Relaxed structures: Fm-3m Al(100) on I-42m Cu2HgGeS4(001)

4 cells of Al(100) on 1 of Cu2HgGeS4(001), with [01-1] along [100]; the film is strained by −2.4% and −2.4% in the plane and +2.8% along its normal. The learned potential PET-MAD placed the film on the substrate, for up to three pairs of terminations. DFT then relaxed up to 6 Å on each side of the interface, with the rest of the substrate held and the rest of the film rigid, and the same atoms of each slab alone.

The interface (Al24Cu10Ge5Hg5S20), relaxed in r2SCAN+rVV10:
64
Lattice="5.4911 0 0 0 5.4911 0 0 0 50.4" pbc="T T F"
Cu 0.001 2.759 6.785
S 3.838 1.435 6.916
S 1.667 4.066 6.916
Hg 5.489 0 8.251
Ge 2.746 2.746 8.38
S 1.494 1.497 9.773
S 4.003 3.991 9.774
Cu 2.748 5.487 10.948
Cu 0.002 2.743 10.96
S 4.255 1.236 12.149
S 1.236 4.255 12.149
Ge 0 0 13.564
Hg 2.746 2.746 13.564
S 1.236 1.236 14.979
S 4.255 4.255 14.979
Cu 2.746 0 16.174
Cu 0 2.746 16.174
S 3.981 1.51 17.369
S 1.51 3.981 17.369
Hg 0 0 18.784
Ge 2.746 2.746 18.784
S 1.51 1.51 20.199
S 3.981 3.981 20.199
Cu 2.746 0 21.394
Cu 0 2.746 21.394
S 4.255 1.236 22.589
S 1.236 4.255 22.589
Ge 0 0 24.004
Hg 2.746 2.746 24.004
S 1.236 1.236 25.419
S 4.255 4.255 25.419
Cu 0.001 2.746 26.603
Cu 2.745 5.49 26.6
S 3.986 1.504 27.785
S 1.505 3.988 27.788
Hg 5.487 0 29.207
Ge 2.745 2.744 29.202
S 1.517 1.482 30.616
S 3.979 4.001 30.619
Cu 0.003 2.74 31.819
Al 4.157 1.329 33.442
Al 1.427 1.372 33.361
Al 4.069 4.108 33.361
Al 1.34 4.152 33.442
Al 2.749 2.74 35.395
Al 0.003 5.486 35.426
Al 0.003 2.74 35.462
Al 2.748 5.486 35.459
Al 1.379 1.363 37.503
Al 4.119 1.373 37.526
Al 1.378 4.107 37.526
Al 4.119 4.117 37.503
Al 0.003 2.74 39.561
Al 2.749 2.74 39.561
Al 0.003 5.486 39.561
Al 2.749 5.486 39.561
Al 1.374 1.366 41.618
Al 4.119 1.366 41.618
Al 1.374 4.112 41.618
Al 4.119 4.112 41.618
Al 0.002 2.737 43.683
Al 2.747 2.737 43.683
Al 0.002 5.483 43.683
Al 2.747 5.483 43.683

The strained slab of Fm-3m Al(100) alone (Al24), relaxed in r2SCAN+rVV10:
24
Lattice="5.4911 0 0 0 5.4911 0 0 0 24" pbc="T T F"
Al 1.379 1.367 6.869
Al 4.125 1.367 6.869
Al 1.379 4.113 6.869
Al 4.125 4.113 6.869
Al 0.007 2.74 8.903
Al 2.752 2.74 8.903
Al 0.007 5.486 8.903
Al 2.752 5.486 8.903
Al 1.38 1.367 10.971
Al 4.125 1.367 10.971
Al 1.38 4.113 10.971
Al 4.125 4.113 10.971
Al 0.007 2.74 13.024
Al 2.753 2.74 13.024
Al 0.007 5.486 13.024
Al 2.753 5.486 13.024
Al 1.378 1.366 15.08
Al 4.124 1.366 15.08
Al 1.378 4.112 15.08
Al 4.124 4.112 15.08
Al 0.006 2.738 17.145
Al 2.752 2.738 17.145
Al 0.006 5.483 17.145
Al 2.752 5.483 17.145
